Relaxed structures: Pnma Sr2Si(001) on Fm-3m RbF(100)

3 cells of Sr2Si(001) on 8 of RbF(100), with [100] along [011]; the film is strained by +2.9% and −2.3% in the plane and −0.2% along its normal. The learned potential PET-MAD placed the film on the substrate, for up to three pairs of terminations. DFT then relaxed up to 6 Å on each side of the interface, with the rest of the substrate held and the rest of the film rigid, and the same atoms of each slab alone.

The interface (56 F, 56 Rb, 30 Si and 60 Sr atoms), relaxed in r2SCAN+rVV10:
202
Lattice="7.9028 0 0 0 15.8057 0 0 0 56" pbc="T T F"
Rb 0 0.001 7.052
Rb 3.951 0.001 7.052
F 1.975 1.975 7.105
F 5.927 1.975 7.105
Rb 0 3.952 7.052
Rb 3.951 3.952 7.052
F 1.975 5.926 7.105
F 5.927 5.926 7.105
Rb 0 7.904 7.052
Rb 3.951 7.904 7.052
F 1.975 9.878 7.105
F 5.927 9.878 7.105
Rb 0 11.855 7.052
Rb 3.951 11.855 7.052
F 1.975 13.829 7.105
F 5.927 13.829 7.105
F 0.001 0.005 9.826
F 3.952 0.005 9.826
F 0.001 3.956 9.826
F 3.952 3.956 9.826
F 0.001 7.907 9.826
F 3.952 7.907 9.826
F 0.001 11.859 9.826
F 3.952 11.859 9.826
Rb 1.985 1.984 9.856
Rb 5.937 1.984 9.856
Rb 1.985 5.936 9.856
Rb 5.937 5.936 9.856
Rb 1.985 9.887 9.856
Rb 5.937 9.887 9.856
Rb 1.985 13.839 9.856
Rb 5.937 13.839 9.856
Rb 0 0 12.652
Rb 3.951 0 12.652
F 1.976 1.976 12.652
F 5.927 1.976 12.652
Rb 0 3.951 12.652
Rb 3.951 3.951 12.652
F 1.976 5.927 12.652
F 5.927 5.927 12.652
Rb 0 7.903 12.652
Rb 3.951 7.903 12.652
F 1.976 9.879 12.652
F 5.927 9.879 12.652
Rb 0 11.854 12.652
Rb 3.951 11.854 12.652
F 1.976 13.83 12.652
F 5.927 13.83 12.652
F 0 0 15.446
F 3.951 0 15.446
Rb 1.976 1.976 15.446
Rb 5.927 1.976 15.446
F 0 3.951 15.446
F 3.951 3.951 15.446
Rb 1.976 5.927 15.446
Rb 5.927 5.927 15.446
F 0 7.903 15.446
F 3.951 7.903 15.446
Rb 1.976 9.879 15.446
Rb 5.927 9.879 15.446
F 0 11.854 15.446
F 3.951 11.854 15.446
Rb 1.976 13.83 15.446
Rb 5.927 13.83 15.446
Rb 0 0 18.24
Rb 3.951 0 18.24
F 1.976 1.976 18.24
F 5.927 1.976 18.24
Rb 0 3.951 18.24
Rb 3.951 3.951 18.24
F 1.976 5.927 18.24
F 5.927 5.927 18.24
Rb 0 7.903 18.24
Rb 3.951 7.903 18.24
F 1.976 9.879 18.24
F 5.927 9.879 18.24
Rb 0 11.854 18.24
Rb 3.951 11.854 18.24
F 1.976 13.83 18.24
F 5.927 13.83 18.24
Rb 5.976 9.882 20.914
Rb 1.917 1.979 21.044
Rb 1.928 5.884 20.957
F 3.84 7.896 21.01
Rb 1.912 9.881 21
F 3.838 11.867 21.009
Rb 1.927 13.879 20.956
Rb 5.913 1.979 21.114
F 3.951 3.991 21.072
F 7.843 3.985 21.117
F 0.069 7.884 21.063
F 0.069 11.88 21.064
F 3.95 15.773 21.072
F 7.842 15.779 21.119
Rb 5.931 6.013 21.177
Rb 5.931 13.749 21.179
F 5.749 9.889 23.431
F 1.939 1.984 23.677
Rb 3.777 8.084 23.74
Rb 3.771 11.689 23.739
Rb 3.924 3.987 23.863
Rb 3.927 15.786 23.863
F 5.684 6.236 23.992
F 5.679 13.534 23.995
Rb 7.763 0.067 24.205
Rb 7.759 3.904 24.206
F 5.709 1.984 24.259
Rb 7.698 8.098 24.356
Rb 7.697 11.678 24.362
F 1.991 9.885 24.719
F 3.033 5.891 25.466
F 3.029 13.886 25.466
Sr 5.016 6.866 26.642
Sr 5.013 12.909 26.64
Sr 5.294 1.984 26.814
Si 6.637 9.884 27.246
Sr 2.07 9.885 27.26
Si 6.917 4.594 27.538
Sr 2.131 4.791 27.482
Sr 2.129 14.985 27.482
Si 6.915 15.177 27.536
Sr 7.65 7.341 29.044
Sr 7.649 12.428 29.042
Si 3.105 1.986 29.144
Sr 7.894 1.981 29.122
Si 2.94 7.301 29.223
Si 2.939 12.475 29.223
Sr 4.9 9.89 29.874
Sr 5.054 4.579 30.047
Sr 5.053 15.201 30.046
Sr 1.091 4.694 31.376
Sr 1.125 9.881 31.387
Sr 1.089 15.066 31.378
Si 6.925 1.962 32.134
Si 6.925 7.231 32.134
Si 6.925 12.499 32.134
Sr 3.732 1.985 32.305
Sr 3.732 7.253 32.305
Sr 3.732 12.522 32.305
Sr 6.183 4.597 33.829
Sr 6.183 9.866 33.829
Sr 6.183 15.134 33.829
Si 2.987 4.623 34
Si 2.987 9.892 34
Si 2.987 15.16 34
Sr 0.882 1.962 34.757
Sr 0.882 7.231 34.757
Sr 0.882 12.499 34.757
Sr 4.838 1.954 36.148
Sr 4.838 7.223 36.148
Sr 4.838 12.491 36.148
Si 6.944 4.615 36.899
Si 6.944 9.884 36.899
Si 6.944 15.152 36.899
Sr 2.235 4.598 37.073
Sr 2.235 9.867 37.073
Sr 2.235 15.136 37.073
Sr 7.685 1.984 38.6
Sr 7.685 7.253 38.6
Sr 7.685 12.521 38.6
Si 2.976 1.962 38.77
Si 2.976 7.23 38.77
Si 2.976 12.499 38.77
Sr 5.079 4.619 39.527
Sr 5.079 9.888 39.527
Sr 5.079 15.156 39.527
Sr 1.127 4.622 40.916
Sr 1.127 9.891 40.916
Sr 1.127 15.159 40.916
Si 6.925 1.962 41.673
Si 6.925 7.231 41.673
Si 6.925 12.499 41.673
Sr 3.732 1.985 41.843
Sr 3.732 7.253 41.843
Sr 3.732 12.522 41.843
Sr 6.183 4.597 43.367
Sr 6.183 9.866 43.367
Sr 6.183 15.134 43.367
Si 2.987 4.623 43.538
Si 2.987 9.892 43.538
Si 2.987 15.16 43.538
Sr 0.941 1.971 44.303
Sr 0.941 7.24 44.303
Sr 0.941 12.508 44.303
Sr 4.953 1.953 45.714
Sr 4.953 7.222 45.714
Sr 4.953 12.49 45.714
Si 6.908 4.59 46.546
Si 6.908 9.859 46.546
Si 6.908 15.127 46.546
Sr 2.167 4.596 46.568
Sr 2.167 9.864 46.568
Sr 2.167 15.133 46.568
Si 3.075 1.963 48.154
Si 3.075 7.231 48.154
Si 3.075 12.5 48.154
Sr 7.899 1.954 48.31
Sr 7.899 7.223 48.31
Sr 7.899 12.492 48.31
Sr 4.671 4.594 48.954
Sr 4.671 9.862 48.954
Sr 4.671 15.131 48.954

The strained slab of Pnma Sr2Si(001) alone (30 Si and 60 Sr atoms), relaxed in r2SCAN+rVV10:
90
Lattice="7.9028 0 0 0 15.8057 0 0 0 35.84" pbc="T T F"
Sr 5.239 1.983 6.786
Sr 5.24 7.251 6.785
Sr 5.239 12.52 6.786
Sr 2.021 4.617 7.484
Sr 2.021 9.886 7.484
Sr 2.02 15.155 7.484
Si 6.801 4.616 7.603
Si 6.801 9.884 7.602
Si 6.8 15.153 7.601
Si 2.992 1.985 9.21
Sr 7.72 1.98 9.194
Sr 7.721 7.249 9.194
Si 2.993 7.254 9.209
Si 2.992 12.522 9.21
Sr 7.72 12.517 9.194
Sr 4.947 4.621 10.061
Sr 4.949 9.888 10.061
Sr 4.949 15.157 10.061
Sr 1.042 4.608 11.471
Sr 1.044 9.878 11.47
Sr 1.044 15.145 11.471
Si 6.89 1.959 12.219
Si 6.89 7.228 12.219
Si 6.89 12.497 12.219
Sr 3.698 1.982 12.389
Sr 3.698 7.251 12.389
Sr 3.698 12.519 12.389
Sr 6.149 4.595 13.913
Sr 6.149 9.863 13.913
Sr 6.149 15.132 13.913
Si 2.953 4.621 14.084
Si 2.953 9.889 14.084
Si 2.953 15.158 14.084
Sr 0.847 1.96 14.841
Sr 0.847 7.229 14.841
Sr 0.847 12.497 14.841
Sr 4.804 1.952 16.232
Sr 4.804 7.22 16.232
Sr 4.804 12.489 16.232
Si 6.91 4.613 16.983
Si 6.91 9.881 16.983
Si 6.91 15.15 16.983
Sr 2.201 4.596 17.157
Sr 2.201 9.864 17.157
Sr 2.201 15.133 17.157
Sr 7.65 1.982 18.685
Sr 7.65 7.25 18.685
Sr 7.65 12.519 18.685
Si 2.942 1.959 18.855
Si 2.942 7.228 18.855
Si 2.942 12.496 18.855
Sr 5.045 4.617 19.611
Sr 5.045 9.885 19.611
Sr 5.045 15.154 19.611
Sr 1.093 4.62 21.001
Sr 1.093 9.888 21.001
Sr 1.093 15.157 21.001
Si 6.89 1.959 21.757
Si 6.89 7.228 21.757
Si 6.89 12.497 21.757
Sr 3.698 1.982 21.928
Sr 3.698 7.251 21.928
Sr 3.698 12.519 21.928
Sr 6.149 4.595 23.452
Sr 6.149 9.863 23.452
Sr 6.149 15.132 23.452
Si 2.953 4.621 23.623
Si 2.953 9.889 23.623
Si 2.953 15.158 23.623
Sr 0.907 1.969 24.387
Sr 0.907 7.237 24.387
Sr 0.907 12.506 24.387
Sr 4.919 1.951 25.798
Sr 4.919 7.219 25.798
Sr 4.919 12.488 25.798
Si 6.874 4.588 26.631
Si 6.874 9.856 26.631
Si 6.874 15.125 26.631
Sr 2.133 4.593 26.652
Sr 2.133 9.862 26.652
Sr 2.133 15.131 26.652
Si 3.041 1.96 28.238
Si 3.041 7.229 28.238
Si 3.041 12.497 28.238
Sr 7.864 1.952 28.394
Sr 7.864 7.221 28.394
Sr 7.864 12.489 28.394
Sr 4.636 4.591 29.039
Sr 4.636 9.86 29.039
Sr 4.636 15.128 29.039
